Relaxed structures from a DFT study of these cases:
- solid Ti(C4H9Se)2(C5H5)2 (C4H9Se has SMILES CC(C)(C)[Se-]); molecular crystal, 2 formula units per primitive cell, an ordered model of a disordered crystal
- gaseous Ti(C4H9Se)2(C5H5)2 (C4H9Se has SMILES CC(C)(C)[Se-]); 2 formula units per primitive cell, an ordered model of a disordered crystal

They can include metastable forms, forms that only their symmetry keeps from distorting, and reference structures, such as a clean host or a free molecule. Many lattices were held, and may come from another functional.

The crystal (Ti(C4H9Se)2(C5H5)2), relaxed in rev-vdW-DF2 with the lattice free:
{"group": "C2/c", "cell": {"a": 16.34, "b": 9.329, "c": 12.889, "beta": 110.18}, "sites": [["C", "8f", 0.007, 0.1721, 0.5779], ["C", "8f", 0.0232, 0.0601, 0.8709], ["C", "8f", 0.0569, 0.2832, 0.9494], ["C", "8f", 0.1045, 0.1026, 0.8634], ["C", "8f", 0.1258, 0.2397, 0.9138], ["C", "8f", 0.1304, 0.3837, 0.4045], ["C", "8f", 0.1632, 0.2777, 0.2453], ["C", "8f", 0.169, 0.4129, 0.3146], ["C", "8f", 0.2359, 0.0407, 0.6355], ["H", "8f", 0.0107, 0.0403, 0.1588], ["H", "8f", 0.0532, 0.3824, 0.992], ["H", "8f", 0.0591, 0.3697, 0.3704], ["H", "8f", 0.0678, 0.1732, 0.5613], ["H", "8f", 0.0954, 0.2387, 0.2102], ["H", "8f", 0.1444, 0.0404, 0.8274], ["H", "8f", 0.1449, 0.4693, 0.4669], ["H", "8f", 0.1598, 0.2843, 0.4485], ["H", "8f", 0.1847, 0.2997, 0.9225], ["H", "8f", 0.1872, 0.2962, 0.1764], ["H", "8f", 0.1991, 0.1243, 0.5771], ["H", "8f", 0.2043, 0.1929, 0.2982], ["H", "8f", 0.206, 0.0285, 0.6996], ["H", "8f", 0.2272, 0.0605, 0.0892], ["Se", "8f", 0.1006, 0.439, 0.7008], ["Ti", "4e", 0, 0.2633, 0.75]]}

A free molecule (18 C, 28 H, 2 Se and 1 Ti atoms), relaxed in rev-vdW-DF2:
49
pbc="F F F"
H -2.054 -1.634 -3.314
H -1.707 0.084 -2.989
H -3.397 -0.464 -3.178
H -4.515 -1.831 -1.356
H -3.588 -2.355 0.073
H -3.218 -3.048 -1.523
H -3.83 0.698 -1.054
H -2.137 1.05 -0.597
H -3.193 0.11 0.491
H 0.723 3.798 -2.628
H 0.07 4.108 -0.994
H -0.577 2.764 -1.971
H 3.091 3.607 -1.736
H 3.453 2.524 -0.368
H 2.468 3.983 -0.104
H 1.907 1.7 -3.122
H 0.832 0.577 -2.236
H 2.57 0.667 -1.844
H -2.36 -1.565 1.732
H -0.469 -2.909 3.074
H -1.856 1.082 2.001
H 1.168 -1.101 4.251
H 0.327 1.358 3.549
H 1.417 -3.533 0.238
H 2.071 -2.937 2.78
H 2.17 -1.473 -1.32
H 3.174 -0.464 2.8
H 3.282 0.415 0.27
Se -0.651 -1.661 -0.771
Se 0.581 1.748 0.619
C -2.405 -0.74 -2.776
C -3.51 -2.125 -1
C -2.93 0.288 -0.56
C 0.339 3.316 -1.71
C 2.676 3.165 -0.811
C 1.69 1.258 -2.131
C -2.518 -0.996 -1.27
C 1.408 2.38 -1.14
C -1.549 -1.114 2.292
C -0.548 -1.827 3.005
C -1.288 0.268 2.439
C 0.31 -0.875 3.623
C -0.13 0.416 3.258
C 1.898 -2.62 0.58
C 2.24 -2.304 1.913
C 2.298 -1.528 -0.244
C 2.819 -1.005 1.926
C 2.875 -0.539 0.586
Ti 0.573 -0.714 1.243

A free molecule (18 C, 28 H, 2 Se and 1 Ti atoms), relaxed in rev-vdW-DF2:
49
pbc="F F F"
H -3.815 0.661 -1.147
H -2.113 1.053 -0.76
H -3.143 0.226 0.434
H -3.439 -0.718 -3.151
H -2.098 -1.896 -3.203
H -1.746 -0.154 -3.073
H -3.199 -3.117 -1.267
H -4.499 -1.894 -1.185
H -3.543 -2.281 0.265
H -0.415 1.833 -2.327
H 0.745 0.489 -2.251
H 1.054 1.877 -3.339
H 0.052 4.031 -1.222
H 1.459 4.21 -2.307
H 1.663 4.373 -0.54
H 3.285 2.547 -2.297
H 3.164 1.012 -1.421
H 3.464 2.532 -0.525
H -2.393 -1.388 1.739
H -0.579 -2.77 3.146
H -1.798 1.242 1.955
H 1.097 -1.001 4.317
H 0.369 1.475 3.535
H 1.467 -3.356 0.044
H 1.898 -3.062 2.681
H 2.355 -1.141 -1.205
H 3.073 -0.648 3.065
H 3.381 0.516 0.684
Se -0.617 -1.643 -0.715
Se 0.64 1.806 0.567
C -2.904 0.299 -0.635
C -2.434 -0.95 -2.753
C -3.485 -2.15 -0.825
C 0.657 1.581 -2.35
C 1.127 3.822 -1.327
C 2.915 2.08 -1.366
C -2.505 -1.049 -1.226
C 1.413 2.32 -1.253
C -1.574 -0.955 2.301
C -0.614 -1.687 3.05
C -1.267 0.42 2.423
C 0.264 -0.755 3.663
C -0.118 0.544 3.258
C 1.926 -2.497 0.524
C 2.153 -2.341 1.908
C 2.403 -1.325 -0.135
C 2.763 -1.071 2.113
C 2.934 -0.456 0.849
Ti 0.578 -0.646 1.286
